Relaxed structures from a DFT study of acetylacetone (enol) adsorbed on a free sheet of graphene

They can include metastable forms and reference structures, such as a clean host or a free molecule. Learned potentials proposed many of the starting structures, and made any amorphous part.

A slab (C55H8O2), relaxed in r2SCAN+rVV10 with the first atom held:
65
Lattice="12.2736 0 0 -6.1368 10.6293 0 0 0 21" pbc="T T F"
C 0 0 5.001
C 2.456 0 5.014
C 4.911 0 5.034
C 7.365 0.001 5.034
C 9.82 0.001 5.016
C 0 1.417 5
C 2.455 1.417 5.02
C 4.911 1.417 5.037
C 7.366 1.418 5.031
C 9.819 1.417 5.008
C -1.227 2.126 4.999
C 1.227 2.126 5.013
C 3.683 2.126 5.035
C 6.138 2.126 5.038
C 8.592 2.126 5.016
C -1.227 3.542 5.002
C 1.228 3.543 5.023
C 3.683 3.543 5.041
C 6.138 3.543 5.039
C 8.592 3.542 5.014
C -2.454 4.251 5.004
C 0 4.251 5.015
C 2.455 4.252 5.038
C 4.911 4.252 5.044
C 7.366 4.251 5.029
C -2.454 5.668 5.008
C 0.001 5.669 5.023
C 2.456 5.669 5.041
C 4.91 5.669 5.042
C 7.365 5.668 5.028
C -3.681 6.377 5.019
C -1.227 6.378 5.016
C 1.228 6.378 5.036
C 3.683 6.378 5.043
C 6.138 6.378 5.035
C -3.681 7.795 5.021
C -1.226 7.795 5.026
C 1.228 7.795 5.037
C 3.683 7.795 5.036
C 6.137 7.795 5.026
C -4.909 8.503 5.019
C -2.454 8.504 5.023
C 0.001 8.504 5.034
C 2.456 8.504 5.037
C 4.91 8.504 5.026
C -4.909 9.921 5.008
C -2.454 9.921 5.025
C 0.001 9.921 5.037
C 2.456 9.921 5.031
C 4.91 9.921 5.012
H 1.408 0.308 7.622
H -1.273 5.465 7.824
H 9.256 5.096 7.977
H 10.324 1.289 8.103
O 9.579 2.607 8.098
O 11.178 0.719 8.161
C -0.127 1.598 8.311
C -1.741 3.406 8.251
C 1.231 1.01 8.439
H 2.002 1.777 8.437
C -0.393 2.945 8.356
C -2.022 4.877 8.358
H 0.418 3.649 8.471
H 1.293 0.439 9.369
H -1.978 5.17 9.411

A slab (C55H8O2), relaxed in r2SCAN+rVV10 with the first atom held:
65
Lattice="12.2736 0 0 -6.1368 10.6293 0 0 0 21" pbc="T T F"
C 0 0 5.001
C 2.454 0 5.016
C 4.909 0 5.018
C 7.364 0 5.005
C 9.82 0 4.996
C 0.001 1.417 4.993
C 2.454 1.417 5.012
C 4.909 1.417 5.021
C 7.365 1.417 5.01
C 9.82 1.417 4.993
C -1.226 2.125 4.988
C 1.227 2.126 4.999
C 3.682 2.126 5.02
C 6.137 2.126 5.021
C 8.592 2.125 5.005
C -1.226 3.542 4.989
C 1.228 3.542 4.997
C 3.682 3.542 5.021
C 6.137 3.543 5.026
C 8.592 3.542 5.011
C -2.454 4.251 5.002
C 0.001 4.251 4.988
C 2.454 4.251 5.011
C 4.909 4.251 5.026
C 7.365 4.251 5.023
C -2.454 5.668 5.007
C 0.001 5.668 4.992
C 2.455 5.668 5.012
C 4.91 5.669 5.025
C 7.364 5.669 5.025
C -3.682 6.377 5.019
C -1.227 6.377 5
C 1.227 6.377 5.003
C 3.682 6.377 5.019
C 6.137 6.377 5.026
C -3.682 7.795 5.02
C -1.227 7.794 5.01
C 1.228 7.794 5.007
C 3.683 7.794 5.014
C 6.137 7.795 5.02
C -4.91 8.503 5.019
C -2.455 8.503 5.017
C 0 8.503 5.009
C 2.455 8.503 5.008
C 4.91 8.504 5.013
C -4.91 9.921 5.013
C -2.455 9.921 5.019
C 0 9.92 5.012
C 2.456 9.92 5.001
C 4.91 9.921 5.002
H 8.456 0.252 7.612
H -1.249 5.462 7.81
H 0.504 5.133 7.959
O 10.955 0.713 8.146
H -0.478 1.303 8.085
O 0.237 2.637 8.079
C -0.734 3.414 8.235
C 9.967 1.57 8.301
C 10.202 2.922 8.345
C -0.486 4.891 8.342
C 8.624 0.951 8.434
H 7.836 1.701 8.442
H 9.376 3.608 8.464
H 8.581 0.371 9.359
H -0.535 5.184 9.395

A slab (C55H8O2), relaxed in r2SCAN+rVV10 with the first atom held:
65
Lattice="12.2736 0 0 -6.1368 10.6293 0 0 0 21" pbc="T T F"
C 0 0 5.001
C 2.454 0 5.018
C 4.909 0 5.016
C 7.364 0 5
C 9.819 0 4.987
C 0 1.417 5.002
C 2.454 1.417 5.016
C 4.909 1.417 5.009
C 7.364 1.417 4.991
C 9.819 1.417 4.985
C -1.227 2.125 4.994
C 1.226 2.125 5.012
C 3.681 2.125 5.013
C 6.137 2.125 4.995
C 8.592 2.126 4.983
C -1.228 3.542 5.001
C 1.227 3.542 5.014
C 3.681 3.542 5.009
C 6.136 3.543 4.989
C 8.592 3.543 4.986
C -2.455 4.251 4.997
C -0.001 4.251 5.012
C 2.454 4.251 5.013
C 4.909 4.251 5
C 7.364 4.251 4.987
C -2.455 5.668 5.007
C -0.001 5.668 5.016
C 2.454 5.668 5.011
C 4.909 5.669 5.001
C 7.364 5.669 4.998
C -3.682 6.377 5.007
C -1.228 6.377 5.015
C 1.227 6.377 5.015
C 3.682 6.377 5.004
C 6.136 6.377 5
C -3.682 7.794 5.014
C -1.228 7.794 5.019
C 1.227 7.794 5.013
C 3.682 7.795 4.997
C 6.136 7.795 5.001
C -4.91 8.503 5.01
C -2.455 8.503 5.02
C 0 8.503 5.017
C 2.454 8.504 5.002
C 4.909 8.504 4.992
C -4.91 9.921 5.012
C -2.455 9.92 5.02
C 0 9.92 5.012
C 2.455 9.921 4.995
C 4.91 9.921 4.99
H 7.141 3.353 7.595
H 3.571 8.76 7.838
H 5.324 9.105 7.934
O 11.191 0.97 8.098
H 10.472 2.296 8.1
C 10.222 0.187 8.237
O 9.628 2.884 8.152
C 8.881 0.672 8.328
C 8.641 2.025 8.287
C 4.343 9.342 8.343
H 6.508 1.886 8.383
C 7.294 2.638 8.405
H 1.919 10.612 8.431
H 7.231 3.198 9.341
H 4.331 9.057 9.399

A slab (C55H8O2), relaxed in r2SCAN+rVV10 with the first atom held:
65
Lattice="12.2736 0 0 -6.1368 10.6293 0 0 0 21" pbc="T T F"
C 0 0 5.001
C 2.455 -0.001 4.99
C 4.91 0 4.983
C 7.365 0 4.991
C 9.819 0 5.002
C 0 1.417 5.002
C 2.455 1.417 4.99
C 4.91 1.417 4.97
C 7.365 1.417 4.977
C 9.818 1.417 4.995
C -1.228 2.126 5
C 1.227 2.125 4.998
C 3.683 2.125 4.979
C 6.138 2.125 4.966
C 8.591 2.125 4.981
C -1.228 3.543 4.998
C 1.227 3.543 5.001
C 3.683 3.542 4.986
C 6.138 3.542 4.968
C 8.592 3.542 4.977
C -2.455 4.251 4.988
C 0 4.251 5.003
C 2.455 4.251 4.999
C 4.91 4.251 4.98
C 7.365 4.25 4.97
C -2.455 5.668 4.988
C 0 5.668 5.004
C 2.455 5.668 5.005
C 4.91 5.668 4.991
C 7.365 5.667 4.976
C -3.682 6.376 4.981
C -1.228 6.377 4.998
C 1.227 6.377 5.008
C 3.682 6.377 5.003
C 6.137 6.376 4.986
C -3.682 7.794 4.986
C -1.227 7.794 4.997
C 1.228 7.794 5.007
C 3.682 7.794 5.007
C 6.137 7.794 4.992
C -4.909 8.503 4.989
C -2.454 8.503 4.991
C 0 8.503 5.001
C 2.455 8.503 5.008
C 4.909 8.503 5.003
C -4.909 9.92 4.995
C -2.454 9.92 4.988
C 0.001 9.92 4.992
C 2.455 9.92 5.002
C 4.909 9.921 5.004
H 7.606 7.406 7.599
H 4.481 2.504 7.788
H 5.673 1.177 7.937
O 7.667 2.701 8.06
H 8.437 4.007 8.068
O 8.502 5.031 8.13
C 6.498 3.127 8.215
C 5.365 2.148 8.32
C 6.223 4.525 8.325
C 7.256 5.429 8.282
H 5.207 4.874 8.441
C 7.086 6.899 8.414
H 6.036 7.182 8.412
H 7.548 7.235 9.346
H 5.088 2.038 9.373
